Relaxed structures: Fm-3m CdF2(110) on Pnma Bi2S3(100)

2 cells of CdF2(110) on 1 of Bi2S3(100), with [1-10] along [010]; the film is strained by +4.8% and +3.2% in the plane and −4.3% along its normal. The learned potential PET-MAD placed the film on the substrate, for up to three pairs of terminations. DFT then relaxed up to 6 Å on each side of the interface, with the rest of the substrate held and the rest of the film rigid, and the same atoms of each slab alone.

The interface (16 Bi, 20 Cd, 40 F and 24 S atoms), relaxed in r2SCAN+rVV10:
100
Lattice="3.9862 0 0 0 11.1017 0 0 0 53.76" pbc="T T F"
S 0.989 2.112 6.607
Bi 2.981 0.486 7.365
S 2.98 5.05 7.565
S 0.99 9.658 8.586
Bi 0.987 3.841 8.779
Bi 2.984 7.551 9.353
S 2.982 1.465 9.71
S 0.989 6.193 10.535
Bi 0.99 10.809 10.94
S 2.984 9.006 11.585
S 0.997 3.408 12.399
Bi 2.99 5.189 13.012
S 2.99 0.631 13.449
S 0.997 6.979 14.28
Bi 0.997 1.936 14.671
Bi 2.99 9.166 15.003
S 2.99 4.123 15.394
S 0.997 10.471 16.226
Bi 0.997 5.913 16.662
S 2.99 7.694 17.276
S 0.997 2.143 18.088
Bi 2.99 0.362 18.702
S 2.99 4.92 19.138
S 0.997 9.674 19.97
Bi 0.997 3.615 20.361
Bi 2.99 7.487 20.692
S 2.99 1.428 21.084
S 0.997 6.182 21.915
Bi 0.997 10.739 22.352
S 2.99 8.958 22.965
S 1.092 3.483 23.793
Bi 3.107 5.322 24.52
S 3.077 0.688 24.753
S 1.093 6.904 25.756
Bi 1.079 2.053 25.973
Bi 3.076 9.459 26.304
S 3.089 4.051 26.882
S 1.081 10.552 27.645
Bi 1.085 5.912 28.237
S 3.09 7.67 28.479
F 0.875 3.986 30.335
F 1.145 6.675 30.648
F 1.371 1.42 30.686
Cd 3.281 2.536 30.743
Cd 3.214 8.28 30.869
F 1.216 9.422 30.889
F 3.058 4.025 32.417
Cd 1.106 5.37 32.414
F 3.286 1.2 32.529
F 3.149 6.761 32.525
Cd 1.255 10.959 32.483
F 3.213 9.657 32.628
F 1.233 1.265 34.307
Cd 3.171 2.622 34.318
F 1.131 3.978 34.252
F 1.171 6.757 34.299
Cd 3.18 8.157 34.342
F 1.203 9.513 34.345
F 3.179 1.206 36.12
F 3.179 4.018 36.118
Cd 1.186 5.388 36.118
F 3.179 6.757 36.12
F 3.179 9.569 36.118
Cd 1.186 10.939 36.118
F 1.186 1.242 37.939
Cd 3.179 2.612 37.939
F 1.186 3.981 37.941
F 1.186 6.793 37.939
Cd 3.179 8.163 37.939
F 1.186 9.532 37.941
F 3.179 1.206 39.761
F 3.179 4.018 39.759
Cd 1.186 5.388 39.759
F 3.179 6.757 39.761
F 3.179 9.569 39.759
Cd 1.186 10.939 39.759
F 1.186 1.242 41.58
Cd 3.179 2.612 41.579
F 1.186 3.981 41.582
F 1.186 6.793 41.58
Cd 3.179 8.163 41.579
F 1.186 9.532 41.582
F 3.177 1.207 43.4
F 3.182 4.015 43.399
Cd 1.186 5.389 43.362
F 3.177 6.758 43.4
F 3.182 9.565 43.399
Cd 1.186 10.94 43.362
F 1.174 1.282 45.156
F 1.198 3.944 45.158
F 1.174 6.833 45.156
F 1.198 9.495 45.158
Cd 3.179 2.614 45.301
Cd 3.179 8.165 45.301
Cd 1.188 5.39 46.846
Cd 1.188 10.941 46.846
F 3.152 1.111 47.036
F 3.205 4.12 47.033
F 3.152 6.662 47.036
F 3.205 9.671 47.033

The strained slab of Fm-3m CdF2(110) alone (20 Cd and 40 F atoms), relaxed in r2SCAN+rVV10:
60
Lattice="3.9862 0 0 0 11.1017 0 0 0 30.24" pbc="T T F"
F 1.392 1.375 6.95
F 1.123 3.92 6.951
F 1.127 6.927 6.952
F 1.387 9.468 6.951
Cd 3.252 2.645 7.131
Cd 3.249 8.195 7.131
Cd 1.182 5.421 8.69
Cd 1.333 10.972 8.689
F 3.332 1.2 8.816
F 3.169 4.088 8.815
F 3.172 6.752 8.816
F 3.33 9.639 8.815
F 1.297 1.276 10.575
Cd 3.252 2.645 10.615
F 1.221 4.017 10.575
F 1.22 6.828 10.576
Cd 3.25 8.196 10.615
F 1.295 9.569 10.574
F 3.253 1.24 12.398
F 3.253 4.052 12.396
Cd 1.26 5.422 12.396
F 3.253 6.791 12.398
F 3.253 9.602 12.396
Cd 1.26 10.973 12.396
F 1.26 1.276 14.217
Cd 3.253 2.646 14.216
F 1.26 4.015 14.219
F 1.26 6.827 14.217
Cd 3.253 8.197 14.216
F 1.26 9.566 14.219
F 3.253 1.24 16.039
F 3.253 4.052 16.037
Cd 1.26 5.422 16.037
F 3.253 6.791 16.039
F 3.253 9.602 16.037
Cd 1.26 10.973 16.037
F 1.26 1.276 17.857
Cd 3.253 2.646 17.857
F 1.26 4.015 17.859
F 1.26 6.827 17.857
Cd 3.253 8.197 17.857
F 1.26 9.566 17.859
Cd 1.26 5.423 19.64
Cd 1.26 10.974 19.64
F 3.251 1.241 19.678
F 3.256 4.048 19.677
F 3.251 6.792 19.678
F 3.256 9.599 19.677
F 1.248 1.316 21.434
F 1.272 3.978 21.436
F 1.248 6.867 21.434
F 1.272 9.529 21.436
Cd 3.253 2.648 21.579
Cd 3.253 8.199 21.579
Cd 1.262 5.424 23.123
Cd 1.262 10.975 23.123
F 3.226 1.145 23.314
F 3.279 4.154 23.311
F 3.226 6.696 23.314
F 3.279 9.704 23.311
